Relaxed crystal structures

MnScO3 (P21/c), relaxed in r2SCAN+U+rVV10:
{"group": "P2_1/c", "cell": {"a": 5.037, "b": 5.373, "c": 8.911, "beta": 120.38}, "sites": [["Mn", "2a", 0, 0, 0], ["Mn", "2d", 0.5, 0, 0.5], ["Sc", "4e", 0.2063, 0.0743, 0.7322], ["O", "4e", 0.1282, 0.188, 0.4461], ["O", "4e", 0.2024, 0.6805, 0.4048], ["O", "4e", 0.4202, 0.0723, 0.2705]]}

CaMn2O4 (Cmcm), relaxed in r2SCAN+U+rVV10:
{"group": "Cmcm", "cell": {"a": 3.107, "b": 9.918, "c": 9.59}, "sites": [["Ca", "4c", 0, 0.3988, 0.25], ["Mn", "8f", 0, 0.1375, 0.0672], ["O", "4b", 0, 0.5, 0], ["O", "4c", 0, 0.068, 0.25], ["O", "8f", 0, 0.2236, 0.6068]]}

KMnO2 (Pmc21), relaxed in r2SCAN+U:
{"group": "Pmc2_1", "cell": {"a": 2.898, "b": 6.948, "c": 10.998}, "sites": [["Mn", "2a", 0, 0.0199, 0], ["Mn", "2b", 0.5, 0.2521, 0.2014], ["K", "2a", 0, 0.5308, 0.9689], ["K", "2b", 0.5, 0.7604, 0.2373], ["O", "2a", 0, 0.069, 0.2003], ["O", "2a", 0, 0.4334, 0.217], ["O", "2b", 0.5, 0.2067, 0.9875], ["O", "2b", 0.5, 0.8398, 0.9957]]}
